Relaxed structures from a DFT study of the reaction O-HfCl3* + H2O → O-HfCl2(OH)* + HCl (co-reactant's ligand exchange; following O-H* + HfCl4 → O-HfCl3* + HCl; the grafted Hf is bonded to two O and one OH of the surface) on hydroxylated monoclinic ZrO2(-111), with 4.5 bridging OH per nm²

They can include metastable forms and reference structures, such as a clean host or a free molecule. Learned potentials proposed many of the starting structures, and made any amorphous part.

A slab (Cl3H13HfO79Zr36), relaxed in r2SCAN+rVV10 with the first 45 atoms held:
132
Lattice="11.9703 0 0 -4.9808 11.1149 0 0 0 27.5" pbc="T T F"
H 0.136 2.003 6.001
H 6.455 5.707 6.001
H 0.808 9.414 6
H 7.439 2.71 6.131
H 1.79 6.416 6.131
H -3.862 10.115 6.135
O -0.314 2.757 6.399
O 6.005 6.461 6.4
O 0.357 10.167 6.4
O 7.946 3.331 6.665
O 2.297 7.037 6.664
O -3.355 10.739 6.665
O 10.665 0.424 7.316
O 5.014 4.129 7.315
O -0.636 7.834 7.316
O 4.15 0.677 7.63
O 8.146 0.699 7.563
Zr 9.684 2.355 7.648
O -1.501 4.382 7.631
O 2.496 4.404 7.561
Zr 4.033 6.059 7.648
O -3.154 8.109 7.562
O 4.819 8.087 7.63
Zr -1.617 9.764 7.648
Zr 3.741 2.632 8.046
Zr -1.91 6.337 8.046
Zr 4.411 10.042 8.046
Zr 6.226 0.108 8.101
Zr 0.575 3.813 8.1
Zr 6.894 7.518 8.101
O 1.75 2.014 8.175
O 8.07 5.719 8.178
O 2.42 9.424 8.178
Zr 0.501 0.4 8.405
Zr 6.821 4.106 8.405
Zr 1.17 7.811 8.405
O 5.89 2.14 8.743
O 0.24 5.845 8.743
O 6.559 9.55 8.743
O -0.659 2.231 9.026
O 5.661 5.936 9.027
O 0.01 9.641 9.027
O 8.57 3.07 9.241
O 2.919 6.775 9.241
O -2.731 10.48 9.24
O 3.795 3.019 9.999
O -1.846 6.701 9.996
O 4.478 10.467 9.962
O 6.671 0.196 10.304
O 1.042 3.909 10.337
O 7.351 7.583 10.302
O 0.238 0.316 10.54
O 6.574 4.036 10.539
O 0.909 7.721 10.542
Zr 6.218 9.434 10.837
Zr 5.543 2.052 10.854
Zr -0.081 5.732 10.862
O 4.25 0.464 11.035
O -1.402 4.174 11.03
O 4.905 7.868 10.972
Zr -0.249 2.33 11.192
Zr 6.033 6.042 11.167
Zr 2.969 7.258 11.246
Zr 0.379 9.75 11.152
Zr 8.63 3.566 11.262
Zr -2.694 10.976 11.256
O 4.086 5.442 11.426
O -1.554 9.13 11.413
Zr 8.417 0.171 11.532
O 9.762 1.739 11.48
Zr 2.779 3.848 11.643
Zr -2.873 7.559 11.571
O 1.823 1.869 11.886
O 8.105 5.575 11.911
O 2.43 9.301 11.863
O -4.005 9.363 12.048
O 7.308 2.014 12.073
O 1.654 5.717 12.146
O 5.087 10.203 12.392
O 4.591 2.926 12.477
O -1.076 6.633 12.481
O -0.117 2.957 13.16
O 6.124 6.597 13.179
O 0.456 10.21 13.222
O 3.308 7.408 13.389
O -2.306 10.987 13.357
O 9 3.709 13.491
O 8.112 0.092 13.658
O 0.139 0.201 13.699
O 2.454 3.763 13.739
O -3.182 7.504 13.684
Zr 2.243 9.214 13.996
Zr 1.505 1.695 14.094
Zr 7.825 5.523 14.057
Zr -3.66 9.523 14.238
Zr 7.856 2.085 14.283
O 6.63 3.859 14.34
Zr 2.14 5.828 14.333
Zr 5.249 10.759 14.298
Zr -1.083 7.057 14.42
O 0.935 7.695 14.447
Zr 4.586 3.315 14.455
Zr -1.18 3.679 14.724
O 4.198 5.284 14.685
Zr -0.735 10.912 14.709
O 9.891 1.638 14.755
O 0.185 5.3 14.815
Zr 4.975 7.32 14.767
O 6.443 8.972 14.761
O 5.834 1.389 14.893
O 3.38 1.704 14.951
O -1.613 9.031 15.025
O -2.328 5.535 15.128
O 3.992 9.226 15.087
O 0.464 2.634 15.683
O -3.518 11.049 15.726
O 6.65 6.32 15.753
O 1.291 10.229 15.848
O 3.12 6.857 16.035
H 6.387 5.601 16.345
O 7.886 2.04 16.355
H 0.33 2.145 16.5
H 2.72 7.594 16.508
H 1.124 9.573 16.538
H -2.957 11.054 16.513
H 9.194 2.769 16.802
Hf 6.303 1.125 16.901
O 9.997 3.387 16.852
H 9.675 4.215 17.227
Cl 5.127 3.296 17.261
Cl 4.011 0.016 17.433
Cl 7.255 0.039 18.804

A slab (Cl3H13HfO79Zr36), relaxed in r2SCAN+rVV10 with the first 45 atoms held:
132
Lattice="11.9703 0 0 -4.9808 11.1149 0 0 0 27.5" pbc="T T F"
H 0.136 2.003 6.001
H 6.455 5.707 6.001
H 0.808 9.414 6
H 7.439 2.71 6.131
H 1.79 6.416 6.131
H -3.862 10.115 6.135
O -0.314 2.757 6.399
O 6.005 6.461 6.4
O 0.357 10.167 6.4
O 7.946 3.331 6.665
O 2.297 7.037 6.664
O -3.355 10.739 6.665
O 10.665 0.424 7.316
O 5.014 4.129 7.315
O -0.636 7.834 7.316
O 4.15 0.677 7.63
O 8.146 0.699 7.563
Zr 9.684 2.355 7.648
O -1.501 4.382 7.631
O 2.496 4.404 7.561
Zr 4.033 6.059 7.648
O -3.154 8.109 7.562
O 4.819 8.087 7.63
Zr -1.617 9.764 7.648
Zr 3.741 2.632 8.046
Zr -1.91 6.337 8.046
Zr 4.411 10.042 8.046
Zr 6.226 0.108 8.101
Zr 0.575 3.813 8.1
Zr 6.894 7.518 8.101
O 1.75 2.014 8.175
O 8.07 5.719 8.178
O 2.42 9.424 8.178
Zr 0.501 0.4 8.405
Zr 6.821 4.106 8.405
Zr 1.17 7.811 8.405
O 5.89 2.14 8.743
O 0.24 5.845 8.743
O 6.559 9.55 8.743
O -0.659 2.231 9.026
O 5.661 5.936 9.027
O 0.01 9.641 9.027
O 8.57 3.07 9.241
O 2.919 6.775 9.241
O -2.731 10.48 9.24
O 3.794 3.02 9.998
O -1.846 6.7 9.997
O 4.478 10.466 9.962
O 6.669 0.195 10.302
O 1.042 3.909 10.338
O 7.352 7.583 10.303
O 0.239 0.317 10.541
O 6.574 4.036 10.54
O 0.909 7.721 10.542
Zr 6.22 9.433 10.836
Zr 5.543 2.052 10.854
Zr -0.083 5.733 10.863
O 4.249 0.464 11.036
O -1.402 4.173 11.03
O 4.905 7.868 10.969
Zr -0.252 2.332 11.195
Zr 6.035 6.043 11.168
Zr 2.97 7.259 11.245
Zr 0.379 9.749 11.151
Zr 8.629 3.565 11.263
Zr -2.694 10.974 11.255
O 4.087 5.443 11.425
O -1.556 9.132 11.411
Zr 8.416 0.168 11.529
O 9.762 1.737 11.479
Zr 2.78 3.852 11.64
Zr -2.871 7.559 11.575
O 1.821 1.871 11.885
O 8.108 5.573 11.912
O 2.43 9.3 11.863
O -4.005 9.365 12.05
O 7.307 2.011 12.069
O 1.655 5.717 12.146
O 5.088 10.202 12.388
O 4.587 2.924 12.474
O -1.069 6.64 12.481
O -0.124 2.959 13.168
O 6.124 6.601 13.177
O 0.456 10.208 13.222
O 3.307 7.408 13.389
O -2.308 10.988 13.361
O 9.005 3.693 13.491
O 8.112 0.089 13.656
O 0.14 0.205 13.705
O 2.451 3.76 13.739
O -3.181 7.508 13.684
Zr 2.242 9.211 13.997
Zr 1.513 1.701 14.078
Zr 7.827 5.519 14.057
Zr -3.66 9.525 14.241
Zr 7.858 2.084 14.277
O 6.627 3.858 14.319
Zr 2.139 5.826 14.335
Zr 5.248 10.753 14.293
Zr -1.084 7.049 14.424
Zr 4.588 3.317 14.452
O 0.935 7.689 14.453
Zr -1.182 3.669 14.745
O 4.196 5.284 14.678
Zr -0.73 10.909 14.71
O 9.892 1.627 14.76
O 0.192 5.284 14.825
Zr 4.975 7.317 14.766
O 6.441 8.975 14.759
O 5.838 1.391 14.892
O 3.383 1.701 14.947
O -1.614 9.034 15.028
O -2.322 5.521 15.089
O 3.991 9.222 15.088
O 0.469 2.603 15.712
O 6.659 6.328 15.742
O -3.534 11.052 15.745
O 1.298 10.237 15.847
O 3.124 6.852 16.036
O 7.88 2.089 16.348
H 0.351 1.905 16.365
H 6.449 5.639 16.387
H 2.723 7.588 16.508
H 1.137 9.585 16.543
H -2.947 11.043 16.514
H 9.174 2.841 16.85
Hf 6.309 1.149 16.894
O 9.999 3.424 16.902
Cl 5.111 3.302 17.255
Cl 4.024 0.023 17.436
H 10.57 3.052 17.579
Cl 7.297 0.065 18.785

A slab (Cl3H13HfO79Zr36), relaxed in r2SCAN+rVV10 with the first 45 atoms held:
132
Lattice="11.9703 0 0 -4.9808 11.1149 0 0 0 27.5" pbc="T T F"
H 0.136 2.003 6.001
H 6.455 5.707 6.001
H 0.808 9.414 6
H 7.439 2.71 6.131
H 1.79 6.416 6.131
H -3.862 10.115 6.135
O -0.314 2.757 6.399
O 6.005 6.461 6.4
O 0.357 10.167 6.4
O 7.946 3.331 6.665
O 2.297 7.037 6.664
O -3.355 10.739 6.665
O 10.665 0.424 7.316
O 5.014 4.129 7.315
O -0.636 7.834 7.316
O 4.15 0.677 7.63
O 8.146 0.699 7.563
Zr 9.684 2.355 7.648
O -1.501 4.382 7.631
O 2.496 4.404 7.561
Zr 4.033 6.059 7.648
O -3.154 8.109 7.562
O 4.819 8.087 7.63
Zr -1.617 9.764 7.648
Zr 3.741 2.632 8.046
Zr -1.91 6.337 8.046
Zr 4.411 10.042 8.046
Zr 6.226 0.108 8.101
Zr 0.575 3.813 8.1
Zr 6.894 7.518 8.101
O 1.75 2.014 8.175
O 8.07 5.719 8.178
O 2.42 9.424 8.178
Zr 0.501 0.4 8.405
Zr 6.821 4.106 8.405
Zr 1.17 7.811 8.405
O 5.89 2.14 8.743
O 0.24 5.845 8.743
O 6.559 9.55 8.743
O -0.659 2.231 9.026
O 5.661 5.936 9.027
O 0.01 9.641 9.027
O 8.57 3.07 9.241
O 2.919 6.775 9.241
O -2.731 10.48 9.24
O 3.792 3 10.001
O -1.841 6.725 9.994
O 4.467 10.452 9.975
O 6.671 0.19 10.31
O 1.051 3.905 10.321
O 7.347 7.582 10.306
O 0.244 0.318 10.537
O 6.566 4.025 10.543
O 0.916 7.726 10.546
Zr 5.549 2.035 10.862
Zr -0.084 5.736 10.86
Zr 6.208 9.446 10.868
O -1.41 4.187 10.987
O 4.91 7.875 11.022
O 4.245 0.454 11.076
Zr -0.259 2.335 11.119
Zr 6.046 6.04 11.166
Zr 2.971 7.256 11.249
Zr 0.4 9.75 11.154
Zr 8.618 3.568 11.256
Zr -2.691 10.931 11.267
O 9.764 1.761 11.447
O 4.083 5.434 11.402
O -1.546 9.125 11.43
Zr 8.452 0.172 11.574
Zr 2.796 3.859 11.625
Zr -2.881 7.557 11.579
O 1.805 1.841 11.886
O 8.111 5.581 11.891
O 2.458 9.3 11.876
O -4.007 9.37 12.05
O 7.307 1.993 12.074
O 1.656 5.712 12.134
O 5.184 10.331 12.435
O 4.574 2.905 12.489
O -1.079 6.612 12.486
O -0.12 2.992 13.079
O 6.104 6.49 13.177
O 0.469 10.199 13.213
O 8.958 3.706 13.437
O 3.31 7.392 13.391
O -2.392 10.958 13.46
O 8.12 0.079 13.704
O 2.437 3.754 13.723
O -3.186 7.454 13.701
Zr 1.513 1.762 14.01
Zr 2.243 9.197 14.008
Zr 7.811 5.488 14.055
O 0.215 0.189 14.158
Zr 7.828 2.087 14.31
Zr 2.136 5.818 14.339
O 6.603 3.833 14.364
Zr -1.074 7.003 14.433
O 0.939 7.663 14.441
Zr -3.673 9.419 14.352
Zr 4.559 3.282 14.478
O 6.359 8.854 14.547
Zr 5.223 10.749 14.458
Zr -1.191 3.638 14.608
O 9.874 1.721 14.723
O 4.181 5.242 14.691
Zr -0.72 10.892 14.698
O 0.201 5.255 14.801
Zr 4.967 7.287 14.761
O 5.774 1.366 14.885
O 3.289 1.678 14.991
O -1.542 8.987 14.986
O -2.316 5.441 15.125
O 3.959 9.195 15.138
O 0.34 2.565 15.685
O 6.661 6.317 15.744
O 1.27 10.202 15.834
O 3.111 6.82 16.041
H -0.015 1.822 16.199
O 7.855 1.973 16.329
H 6.459 5.637 16.401
O -3.79 9.844 16.357
H 2.715 7.56 16.513
H 1.092 9.55 16.525
O 5.967 10.963 16.623
H 6.874 10.469 16.702
Hf 6.294 1.091 16.902
H -3.027 9.921 16.94
Cl 5.105 3.251 17.268
H 5.403 10.756 17.376
Cl -1.036 11.101 17.362
Cl 2.269 11.024 18.76

A slab (Cl2H12HfO79Zr36), relaxed in r2SCAN+rVV10 with the first 45 atoms held:
130
Lattice="11.9703 0 0 -4.9808 11.1149 0 0 0 27.5" pbc="T T F"
H 0.136 2.003 6.001
H 6.455 5.707 6.001
H 0.808 9.414 6
H 7.439 2.71 6.131
H 1.79 6.416 6.131
H -3.862 10.115 6.135
O -0.314 2.757 6.399
O 6.005 6.461 6.4
O 0.357 10.167 6.4
O 7.946 3.331 6.665
O 2.297 7.037 6.664
O -3.355 10.739 6.665
O 10.665 0.424 7.316
O 5.014 4.129 7.315
O -0.636 7.834 7.316
O 4.15 0.677 7.63
O 8.146 0.699 7.563
Zr 9.684 2.355 7.648
O -1.501 4.382 7.631
O 2.496 4.404 7.561
Zr 4.033 6.059 7.648
O -3.154 8.109 7.562
O 4.819 8.087 7.63
Zr -1.617 9.764 7.648
Zr 3.741 2.632 8.046
Zr -1.91 6.337 8.046
Zr 4.411 10.042 8.046
Zr 6.226 0.108 8.101
Zr 0.575 3.813 8.1
Zr 6.894 7.518 8.101
O 1.75 2.014 8.175
O 8.07 5.719 8.178
O 2.42 9.424 8.178
Zr 0.501 0.4 8.405
Zr 6.821 4.106 8.405
Zr 1.17 7.811 8.405
O 5.89 2.14 8.743
O 0.24 5.845 8.743
O 6.559 9.55 8.743
O -0.659 2.231 9.026
O 5.661 5.936 9.027
O 0.01 9.641 9.027
O 8.57 3.07 9.241
O 2.919 6.775 9.241
O -2.731 10.48 9.24
O 3.79 3.017 9.996
O -1.848 6.706 10
O 4.48 10.47 9.965
O 6.669 0.193 10.301
O 1.041 3.908 10.326
O 7.354 7.585 10.308
O 0.241 0.313 10.538
O 6.574 4.038 10.54
O 0.909 7.723 10.544
Zr 6.217 9.434 10.843
Zr 5.548 2.049 10.855
Zr -0.088 5.732 10.861
O 4.249 0.464 11.046
O -1.408 4.174 11.016
O 4.907 7.87 10.974
Zr -0.251 2.326 11.151
Zr 6.036 6.044 11.169
Zr 2.969 7.262 11.244
Zr 0.385 9.75 11.156
Zr 8.62 3.559 11.27
Zr -2.692 10.969 11.258
O 4.087 5.446 11.424
O -1.558 9.128 11.415
Zr 8.417 0.178 11.541
O 9.772 1.739 11.481
Zr 2.779 3.854 11.636
Zr -2.873 7.558 11.586
O 1.811 1.869 11.89
O 8.105 5.573 11.921
O 2.447 9.307 11.855
O 7.304 2.006 12.065
O 1.653 5.718 12.137
O -4.01 9.364 12.069
O 5.102 10.217 12.404
O 4.587 2.939 12.465
O -1.079 6.622 12.493
O -0.111 3.005 13.117
O 6.13 6.601 13.182
O 0.469 10.183 13.214
O 3.308 7.41 13.385
O -2.323 10.985 13.36
O 8.985 3.681 13.475
O 8.135 0.107 13.672
O 0.134 0.222 13.748
O 2.442 3.771 13.733
O -3.175 7.497 13.709
Zr 2.245 9.213 13.991
Zr 1.515 1.709 14.09
Zr 7.83 5.512 14.067
Zr 2.139 5.833 14.33
Zr -3.65 9.529 14.264
Zr 5.246 10.766 14.316
Zr 7.84 2.08 14.364
Zr 4.58 3.323 14.441
O 6.629 3.861 14.37
Zr -1.08 7.035 14.437
O 0.935 7.684 14.448
Zr -1.171 3.647 14.628
O 4.197 5.293 14.671
Zr -0.738 10.919 14.703
O 5.796 1.387 14.845
O 9.912 1.677 14.829
O 0.193 5.285 14.811
Zr 4.978 7.32 14.764
O 6.45 8.993 14.78
O 3.365 1.727 14.923
O -1.607 9.019 15.048
O -2.316 5.467 15.13
O 4.003 9.22 15.084
O 0.395 2.626 15.711
O 6.661 6.337 15.75
O 1.352 10.214 15.818
O -3.46 11.081 15.756
O 3.127 6.856 16.036
H 0.229 1.943 16.37
O 7.805 1.949 16.372
H 6.437 5.641 16.382
H 2.189 0.037 16.455
H 2.728 7.592 16.51
H 1.265 9.558 16.52
O 4.16 0.148 16.859
Hf 6.172 1.116 16.884
Cl 5.012 3.281 17.247
H -0.78 10.501 17.447
Cl 1.686 10.998 18.888

A slab (Cl2H12HfO79Zr36), relaxed in r2SCAN+rVV10 with the first 45 atoms held:
130
Lattice="11.9703 0 0 -4.9808 11.1149 0 0 0 27.5" pbc="T T F"
H 0.136 2.003 6.001
H 6.455 5.707 6.001
H 0.808 9.414 6
H 7.439 2.71 6.131
H 1.79 6.416 6.131
H -3.862 10.115 6.135
O -0.314 2.757 6.399
O 6.005 6.461 6.4
O 0.357 10.167 6.4
O 7.946 3.331 6.665
O 2.297 7.037 6.664
O -3.355 10.739 6.665
O 10.665 0.424 7.316
O 5.014 4.129 7.315
O -0.636 7.834 7.316
O 4.15 0.677 7.63
O 8.146 0.699 7.563
Zr 9.684 2.355 7.648
O -1.501 4.382 7.631
O 2.496 4.404 7.561
Zr 4.033 6.059 7.648
O -3.154 8.109 7.562
O 4.819 8.087 7.63
Zr -1.617 9.764 7.648
Zr 3.741 2.632 8.046
Zr -1.91 6.337 8.046
Zr 4.411 10.042 8.046
Zr 6.226 0.108 8.101
Zr 0.575 3.813 8.1
Zr 6.894 7.518 8.101
O 1.75 2.014 8.175
O 8.07 5.719 8.178
O 2.42 9.424 8.178
Zr 0.501 0.4 8.405
Zr 6.821 4.106 8.405
Zr 1.17 7.811 8.405
O 5.89 2.14 8.743
O 0.24 5.845 8.743
O 6.559 9.55 8.743
O -0.659 2.231 9.026
O 5.661 5.936 9.027
O 0.01 9.641 9.027
O 8.57 3.07 9.241
O 2.919 6.775 9.241
O -2.731 10.48 9.24
O 3.792 3.009 9.996
O -1.85 6.715 9.997
O 4.474 10.451 9.973
O 6.667 0.187 10.307
O 1.045 3.908 10.319
O 7.356 7.584 10.31
O 0.242 0.313 10.539
O 6.567 4.031 10.541
O 0.913 7.727 10.548
Zr 6.226 9.433 10.845
Zr 5.546 2.04 10.861
Zr -0.087 5.736 10.856
O -1.41 4.179 11.004
O 4.915 7.876 11.005
O 4.245 0.455 11.068
Zr -0.261 2.336 11.121
Zr 6.044 6.041 11.173
Zr 2.971 7.263 11.249
Zr 0.391 9.749 11.174
Zr 8.614 3.558 11.267
Zr -2.688 10.94 11.266
O 4.09 5.441 11.411
O -1.558 9.125 11.426
O 9.766 1.744 11.453
Zr 8.423 0.179 11.55
Zr 2.794 3.866 11.617
Zr -2.878 7.555 11.597
O 1.801 1.854 11.873
O 8.107 5.567 11.911
O 2.463 9.302 11.866
O 7.302 1.996 12.057
O 1.659 5.715 12.128
O -4.016 9.374 12.079
O 5.182 10.299 12.418
O 4.569 2.912 12.476
O -1.081 6.612 12.478
O -0.133 2.962 13.096
O 6.117 6.548 13.185
O 0.471 10.177 13.225
O 3.318 7.394 13.389
O -2.38 10.995 13.427
O 8.968 3.662 13.461
O 8.132 0.088 13.672
O 2.441 3.758 13.709
O -3.19 7.448 13.714
Zr 1.533 1.761 14.003
Zr 2.232 9.198 14.003
Zr 7.821 5.484 14.068
O 0.195 0.211 14.15
Zr 2.147 5.819 14.336
Zr -3.63 9.458 14.35
Zr 7.811 2.066 14.36
O 6.606 3.841 14.367
Zr -1.066 6.987 14.426
O 0.954 7.646 14.447
Zr 5.23 10.732 14.351
Zr 4.565 3.278 14.468
Zr -1.191 3.62 14.622
O 4.191 5.251 14.69
O 6.418 8.918 14.741
O 5.77 1.376 14.831
O 9.902 1.667 14.833
O 0.204 5.239 14.783
Zr 4.979 7.292 14.774
Zr -0.748 10.899 14.756
O -1.51 8.949 14.922
O 3.279 1.709 15.01
O -2.314 5.422 15.13
O 3.99 9.208 15.102
O 0.409 2.622 15.7
O 6.664 6.305 15.754
O 1.352 10.19 15.834
O 3.131 6.838 16.04
O -3.233 10.372 16.156
H 0.103 1.959 16.325
O 7.796 1.956 16.346
H 6.446 5.611 16.391
H 2.734 7.581 16.506
H 1.103 9.542 16.507
H -3.947 10.884 16.547
O 4.324 0.045 16.879
Hf 6.209 1.055 16.924
H 3.44 0.259 17.196
Cl 5.005 3.208 17.273
Cl 6.941 0.063 18.96

A slab (Cl2H12HfO79Zr36), relaxed in r2SCAN+rVV10 with the first 45 atoms held:
130
Lattice="11.9703 0 0 -4.9808 11.1149 0 0 0 27.5" pbc="T T F"
H 0.136 2.003 6.001
H 6.455 5.707 6.001
H 0.808 9.414 6
H 7.439 2.71 6.131
H 1.79 6.416 6.131
H -3.862 10.115 6.135
O -0.314 2.757 6.399
O 6.005 6.461 6.4
O 0.357 10.167 6.4
O 7.946 3.331 6.665
O 2.297 7.037 6.664
O -3.355 10.739 6.665
O 10.665 0.424 7.316
O 5.014 4.129 7.315
O -0.636 7.834 7.316
O 4.15 0.677 7.63
O 8.146 0.699 7.563
Zr 9.684 2.355 7.648
O -1.501 4.382 7.631
O 2.496 4.404 7.561
Zr 4.033 6.059 7.648
O -3.154 8.109 7.562
O 4.819 8.087 7.63
Zr -1.617 9.764 7.648
Zr 3.741 2.632 8.046
Zr -1.91 6.337 8.046
Zr 4.411 10.042 8.046
Zr 6.226 0.108 8.101
Zr 0.575 3.813 8.1
Zr 6.894 7.518 8.101
O 1.75 2.014 8.175
O 8.07 5.719 8.178
O 2.42 9.424 8.178
Zr 0.501 0.4 8.405
Zr 6.821 4.106 8.405
Zr 1.17 7.811 8.405
O 5.89 2.14 8.743
O 0.24 5.845 8.743
O 6.559 9.55 8.743
O -0.659 2.231 9.026
O 5.661 5.936 9.027
O 0.01 9.641 9.027
O 8.57 3.07 9.241
O 2.919 6.775 9.241
O -2.731 10.48 9.24
O 3.792 3.012 9.995
O -1.848 6.712 9.998
O 4.474 10.457 9.971
O 6.668 0.187 10.306
O 1.044 3.909 10.32
O 7.354 7.584 10.309
O 0.241 0.313 10.539
O 6.57 4.034 10.541
O 0.912 7.727 10.546
Zr 6.221 9.434 10.845
Zr 5.549 2.042 10.857
Zr -0.087 5.735 10.859
O -1.409 4.177 11.005
O 4.911 7.874 10.995
O 4.247 0.458 11.06
Zr -0.259 2.333 11.131
Zr 6.042 6.042 11.172
Zr 2.969 7.263 11.248
Zr 0.387 9.75 11.171
Zr 8.618 3.559 11.267
Zr -2.689 10.95 11.261
O 4.088 5.444 11.415
O -1.559 9.126 11.42
Zr 8.422 0.176 11.549
O 9.769 1.742 11.464
Zr 2.789 3.865 11.619
Zr -2.876 7.555 11.591
O 1.804 1.861 11.875
O 8.108 5.569 11.914
O 2.451 9.303 11.87
O 7.305 1.999 12.058
O 1.656 5.718 12.131
O -4.011 9.37 12.069
O 5.146 10.264 12.413
O 4.577 2.923 12.469
O -1.078 6.617 12.485
O -0.123 2.983 13.103
O 6.121 6.562 13.183
O 0.457 10.168 13.232
O 3.313 7.401 13.39
O -2.349 10.994 13.398
O 8.982 3.671 13.464
O 8.129 0.09 13.675
O 2.443 3.763 13.709
O -3.182 7.469 13.71
O 0.174 0.208 13.956
Zr 1.529 1.744 14.02
Zr 2.228 9.202 14.003
Zr 7.828 5.494 14.066
Zr 2.145 5.819 14.335
Zr -3.645 9.485 14.31
Zr 5.235 10.741 14.342
Zr 7.823 2.073 14.351
O 6.618 3.85 14.359
Zr -1.069 7 14.436
Zr 4.58 3.294 14.451
O 0.947 7.653 14.453
Zr -1.179 3.617 14.633
O 4.195 5.262 14.682
O 6.419 8.934 14.741
O 5.791 1.371 14.826
O 9.907 1.664 14.821
O 0.204 5.247 14.805
Zr 4.975 7.303 14.771
Zr -0.758 10.911 14.751
O 3.31 1.728 14.978
O -1.55 8.962 15.007
O -2.312 5.435 15.132
O 3.981 9.215 15.105
O 0.413 2.587 15.691
O 6.666 6.317 15.751
O 1.281 10.183 15.853
O 3.132 6.838 16.04
O -3.359 10.697 15.977
H 0.229 1.886 16.327
O 7.81 1.972 16.343
H 6.45 5.626 16.39
H 2.737 7.578 16.511
H 1.09 9.524 16.532
H -2.817 10.361 16.7
O 4.244 0.195 16.893
Hf 6.233 1.048 16.904
H 3.548 0.842 17.058
Cl 5.03 3.215 17.27
Cl 1.96 11.083 18.908

A slab (Cl2H12HfO79Zr36), relaxed in r2SCAN+rVV10 with the first 45 atoms held:
130
Lattice="11.9703 0 0 -4.9808 11.1149 0 0 0 27.5" pbc="T T F"
H 0.136 2.003 6.001
H 6.455 5.707 6.001
H 0.808 9.414 6
H 7.439 2.71 6.131
H 1.79 6.416 6.131
H -3.862 10.115 6.135
O -0.314 2.757 6.399
O 6.005 6.461 6.4
O 0.357 10.167 6.4
O 7.946 3.331 6.665
O 2.297 7.037 6.664
O -3.355 10.739 6.665
O 10.665 0.424 7.316
O 5.014 4.129 7.315
O -0.636 7.834 7.316
O 4.15 0.677 7.63
O 8.146 0.699 7.563
Zr 9.684 2.355 7.648
O -1.501 4.382 7.631
O 2.496 4.404 7.561
Zr 4.033 6.059 7.648
O -3.154 8.109 7.562
O 4.819 8.087 7.63
Zr -1.617 9.764 7.648
Zr 3.741 2.632 8.046
Zr -1.91 6.337 8.046
Zr 4.411 10.042 8.046
Zr 6.226 0.108 8.101
Zr 0.575 3.813 8.1
Zr 6.894 7.518 8.101
O 1.75 2.014 8.175
O 8.07 5.719 8.178
O 2.42 9.424 8.178
Zr 0.501 0.4 8.405
Zr 6.821 4.106 8.405
Zr 1.17 7.811 8.405
O 5.89 2.14 8.743
O 0.24 5.845 8.743
O 6.559 9.55 8.743
O -0.659 2.231 9.026
O 5.661 5.936 9.027
O 0.01 9.641 9.027
O 8.57 3.07 9.241
O 2.919 6.775 9.241
O -2.731 10.48 9.24
O 3.791 3.022 9.998
O -1.844 6.708 9.999
O 4.479 10.472 9.963
O 6.668 0.191 10.3
O 1.044 3.909 10.328
O 7.353 7.587 10.306
O 0.241 0.313 10.535
O 6.572 4.039 10.54
O 0.91 7.723 10.545
Zr 6.216 9.435 10.84
Zr 5.544 2.051 10.857
Zr -0.084 5.729 10.863
O 4.248 0.463 11.037
O -1.407 4.175 11.01
O 4.904 7.871 10.968
Zr -0.25 2.324 11.155
Zr 6.035 6.044 11.168
Zr 2.969 7.261 11.246
Zr 0.383 9.75 11.154
Zr 8.621 3.564 11.265
Zr -2.691 10.974 11.259
O 4.087 5.446 11.428
O -1.554 9.131 11.424
Zr 8.415 0.177 11.537
O 9.772 1.739 11.483
Zr 2.781 3.85 11.643
Zr -2.871 7.556 11.581
O 1.815 1.871 11.887
O 8.106 5.578 11.913
O 2.436 9.308 11.866
O 7.305 2.008 12.055
O 1.656 5.717 12.144
O -4.002 9.365 12.058
O 5.09 10.207 12.395
O 4.578 2.923 12.476
O -1.075 6.624 12.493
O -0.102 3.022 13.111
O 6.13 6.61 13.176
O 0.466 10.212 13.221
O 3.306 7.419 13.389
O -2.306 11.004 13.367
O 8.989 3.693 13.463
O 8.133 0.109 13.67
O 0.135 0.235 13.68
O 2.447 3.76 13.748
O -3.176 7.497 13.702
Zr 2.247 9.223 14.002
Zr 1.514 1.709 14.092
Zr 7.829 5.519 14.061
Zr -3.649 9.532 14.237
Zr 7.835 2.095 14.334
O 6.622 3.875 14.329
Zr 2.143 5.833 14.333
Zr 5.257 10.775 14.298
Zr -1.081 7.043 14.436
Zr 4.583 3.312 14.461
O 0.935 7.702 14.458
Zr -1.171 3.654 14.621
O 4.198 5.293 14.67
Zr -0.714 10.935 14.709
O 9.927 1.678 14.795
O 0.197 5.294 14.812
Zr 4.979 7.325 14.759
O 6.448 8.997 14.752
O 5.806 1.406 14.856
O 3.358 1.709 14.973
O -1.61 9.04 15.016
O -2.314 5.474 15.125
O 4.001 9.233 15.091
O 0.389 2.632 15.709
O 6.657 6.337 15.746
O -3.57 11.077 15.732
O 1.306 10.246 15.863
O 3.127 6.862 16.035
O 7.863 2.038 16.332
H 0.215 1.94 16.356
H 6.425 5.632 16.366
H 2.717 7.602 16.493
H 1.083 9.582 16.529
H -2.973 11.084 16.494
Hf 6.304 1.14 16.951
Cl 5.09 3.319 17.238
Cl -0.992 11.099 17.412
O 6.966 0.403 18.604
H 7.668 0.194 19.215
